Relaxed surfaces of CuHgInTe3 (Cc)

Miller indices refer to the conventional cell with roughly a = 7.6 Å, b = 13.2 Å, c = 7.6 Å, beta = 109.4°. A slab's termination, or an adsorbate's site, needn't be the most stable one. Unless it was free, the lattice is the bulk crystal's, which may come from another functional.

A (010) slab (4 Cu, 4 Hg, 4 In and 12 Te atoms), relaxed in r2SCAN+rVV10:
24
Lattice="7.6937 0 0 -2.5198 7.3098 0 0 0 25.8559" pbc="T T F"
Te 4.017 2.886 7.082
Te -1.354 6.206 7.153
Hg 3.462 0.28 7.776
Cu 6.173 3.833 7.943
Te 0.057 2.707 9.517
In 2.754 3.58 9.46
In -2.373 7.165 9.559
Te 2.6 6.383 9.784
Te 3.935 2.489 11.766
Hg -1.244 3.751 11.933
Cu 1.379 7.236 11.89
Te -1.068 6.512 11.951
Hg 2.603 3.751 13.923
Te 2.779 6.512 13.904
Cu -2.468 7.236 13.966
Te 0.088 2.489 14.09
Te -1.247 6.383 16.072
Te 3.904 2.707 16.339
In 1.473 7.165 16.297
In -1.093 3.58 16.396
Cu 2.326 3.833 17.912
Hg 7.309 0.28 18.08
Te 2.493 6.206 18.703
Te 0.17 2.886 18.774

A (13-3) slab (10 Cu, 10 Hg, 10 In and 30 Te atoms), relaxed in r2SCAN+rVV10 with the first 12 atoms held:
60
Lattice="13.3878 0 0 -4.5347 12.6374 0 0 0 23.5771" pbc="T T F"
Te 7.228 11.759 11.616
Hg 0.769 0.782 11.725
Cu 5.025 0.785 11.748
Te 7.099 5.643 11.733
Hg 9.598 7.015 11.665
In 9.518 0.844 11.847
Te -1.653 5.254 11.777
Te 2.939 5.635 11.753
In 0.48 7.054 11.771
Cu 5.018 7.145 11.777
Te 2.618 11.987 11.751
Te -1.504 11.835 11.961
Te 2.511 11.791 6.928
Te -1.518 5.216 7.114
Te 2.643 5.607 7.053
Te 7.126 11.572 7.137
Te 7.248 5.45 7.218
Te -1.613 11.769 7.236
Hg 9.332 0.361 7.798
In 0.499 0.285 7.943
Cu 5.06 0.31 7.89
Cu 0.449 6.517 7.891
Hg 9.858 6.76 7.931
In 4.929 6.777 8.004
Hg 2.927 3.942 9.293
Hg 2.822 10.436 9.329
Cu 11.789 4.167 9.43
Te 0.561 8.546 9.384
Cu 7.15 10.387 9.412
Te 0.424 2.538 9.522
In 7.221 3.864 9.549
Te 5.029 2.139 9.587
Te 9.722 2.524 9.556
Te 9.269 8.893 9.567
In -1.659 10.267 9.627
Te 5.121 8.828 9.803
Te 5.097 2.353 13.78
Te 9.662 8.863 13.942
Te 0.423 2.545 13.959
Te 5.021 8.438 13.964
Te 0.453 8.836 13.953
In 7.137 10.231 14.049
Hg 2.961 10.316 14.047
In 2.817 4.008 14.095
Hg 7.484 4.043 14.062
Cu 11.705 4.066 14.079
Cu -1.609 10.391 14.102
Te 9.735 2.385 14.155
Hg 0.612 0.334 15.621
In 5.104 0.275 15.611
Cu 9.519 0.336 15.595
Hg 0.622 6.646 15.651
Cu 5.067 6.614 15.67
In 9.472 6.682 15.651
Te -1.684 5.269 16.358
Te -1.678 11.569 16.396
Te 7.066 11.762 16.356
Te 2.987 5.44 16.461
Te 7.148 5.496 16.481
Te 2.93 11.82 16.452

A (33-1) slab (10 Cu, 10 Hg, 10 In and 30 Te atoms), relaxed in r2SCAN+rVV10 with the first 12 atoms held:
60
Lattice="7.7245 0 0 -0.1051 21.8218 0 0 0 23.621" pbc="T T F"
Te 4.696 2.614 11.632
Te 7.277 6.491 11.686
Hg 2.335 7.357 11.712
Hg 4.789 10.994 11.652
Cu 4.774 0.067 11.83
In 7.278 3.657 11.829
Te 7.461 17.403 11.824
Te 2.354 20.801 11.818
In 7.358 14.568 11.906
Cu 2.163 18.252 11.859
Te 2.083 10.151 11.971
Te 4.67 13.788 11.989
Te 4.824 13.586 6.892
Te 7.163 17.086 7.015
Te 4.499 2.973 7.128
Te 7.233 6.634 7.244
Te 2.017 21.022 7.238
Te 2.283 10.239 7.332
Cu 6.861 14.704 7.829
Hg 6.92 3.97 7.912
Cu 4.516 11.318 7.917
Hg 4.662 0.455 8.039
In 1.688 18.346 7.953
In 1.934 7.594 8.075
Hg 3.858 14.193 9.322
Te 5.967 9.893 9.401
Hg 5.961 17.991 9.352
Cu 3.67 3.648 9.472
Cu 6.143 7.319 9.49
Te 0.843 13.815 9.475
Te 1.157 2.874 9.608
Te 3.785 6.233 9.583
In 0.793 11.003 9.606
In 0.977 0.045 9.685
Te 3.32 17.168 9.804
Te 5.981 20.853 9.856
Te 3.349 17.111 13.839
Te 5.992 21.03 13.879
Hg 1.157 0.225 13.957
Hg 3.742 3.772 14.013
Te 6.262 10.162 14.011
Te 1.097 13.542 14.054
In 5.906 18.192 14.091
Te 0.91 2.983 14.19
Te 3.41 6.557 14.195
In 6.121 7.306 14.201
Cu 1.025 10.959 14.2
Cu 3.463 14.543 14.176
In 4.228 11.169 15.634
Hg 1.867 18.528 15.626
Cu 6.953 4.061 15.72
Cu 1.723 7.644 15.706
Hg 6.925 14.703 15.662
In 4.484 0.43 15.763
Te 1.908 10.028 16.417
Te 4.452 13.816 16.43
Te 4.841 3.005 16.539
Te 7.38 6.428 16.46
Te 7.134 17.436 16.473
Te 1.996 21.119 16.567

A (22-1) slab (16 Cu, 16 Hg, 16 In and 48 Te atoms), relaxed in r2SCAN+rVV10 with the first 36 atoms held:
96
Lattice="14.799 0 0 1.4197 15.3836 0 0 0 27.5561" pbc="T T F"
Hg 13.58 5.581 11.368
Hg 14.29 13.273 11.368
Te 12.337 0.656 11.811
Te 13.047 8.348 11.811
Hg 9.525 0.662 11.978
Hg 10.235 8.354 11.978
Te 8.924 3.512 12.084
Te 9.634 11.204 12.084
Te 5.338 6.435 12.618
Te 6.048 14.127 12.618
In 6.157 3.767 12.654
In 6.866 11.459 12.654
Cu 2.853 6.586 13.199
Cu 3.563 14.277 13.199
Te 1.283 1.298 13.351
Te 1.993 8.99 13.351
Cu 13.598 1.72 13.778
Cu 14.307 9.412 13.778
Te 12.979 4.213 13.872
Te 13.689 11.905 13.872
In 10.211 4.572 14.382
In 10.921 12.264 14.382
Te 9.702 7.318 14.582
Te 10.412 15.01 14.582
Hg 6.89 7.458 14.672
Hg 7.6 15.15 14.672
Te 5.647 2.533 15.115
Te 6.357 10.225 15.115
Hg 2.836 2.539 15.282
Hg 3.545 10.231 15.282
Te 2.235 5.39 15.388
Te 2.944 13.082 15.388
Te 12.738 0.62 15.922
Te 13.447 8.312 15.922
In 14.266 5.644 15.958
In 14.976 13.336 15.958
Te 12.384 8.417 7.142
Te 11.613 0.416 7.211
Te 8.339 3.595 7.677
Te 9.105 11.363 7.727
Cu 12.436 6.211 8.099
Te 5.085 6.626 8.087
Te 5.821 14.328 8.071
In 9.23 1.104 8.347
In 9.903 8.85 8.352
Te 0.933 1.694 8.663
Te 1.595 9.41 8.7
Hg 5.842 4.108 8.787
Hg 6.577 11.819 8.797
Te 12.86 12.291 9.227
In 12.984 1.633 9.258
Hg 2.67 6.839 9.274
Hg 3.414 14.478 9.269
In 13.653 9.656 9.407
Te 12.01 4.301 9.495
Cu 9.46 4.571 9.777
Cu 10.366 12.287 9.811
Te 8.696 7.036 10.041
Te 9.409 14.714 10.065
Cu 6.128 7.358 10.32
Cu 6.849 15.04 10.322
Te 4.896 2.226 10.614
Te 5.615 9.929 10.604
In 2.098 2.643 11.041
In 2.819 10.347 11.046
Te 1.581 5.388 11.332
Te 2.3 13.086 11.34
Cu 10.251 0.598 16.64
Te 9.403 3.065 16.605
Cu 10.941 8.424 16.596
Te 10.101 10.866 16.645
Te 6.308 6.052 17.131
Te 6.951 13.74 17.109
Cu 6.911 3.491 17.164
Cu 7.598 11.211 17.184
Hg 14.538 1.911 17.549
Hg 15.169 9.708 17.546
In 3.496 6.438 17.737
In 4.158 14.023 17.823
Te 2.418 1.488 17.907
Te 3.078 9.219 17.923
Hg 11.787 12.564 18.035
Hg 10.392 5.082 18.062
Te 13.512 4.413 18.377
Te 14.517 12.241 18.51
In 7.042 0.187 18.578
In 7.708 8.022 18.551
Te 10.432 7.568 18.989
Te 11.136 15.091 18.98
Cu 3.852 3.094 19.198
Cu 4.524 10.861 19.216
Cu 0.892 4.962 19.293
Te 6.282 2.62 19.488
Te 6.937 10.406 19.527
Te 3.358 12.859 20.087
Te 3.103 5.275 20.202
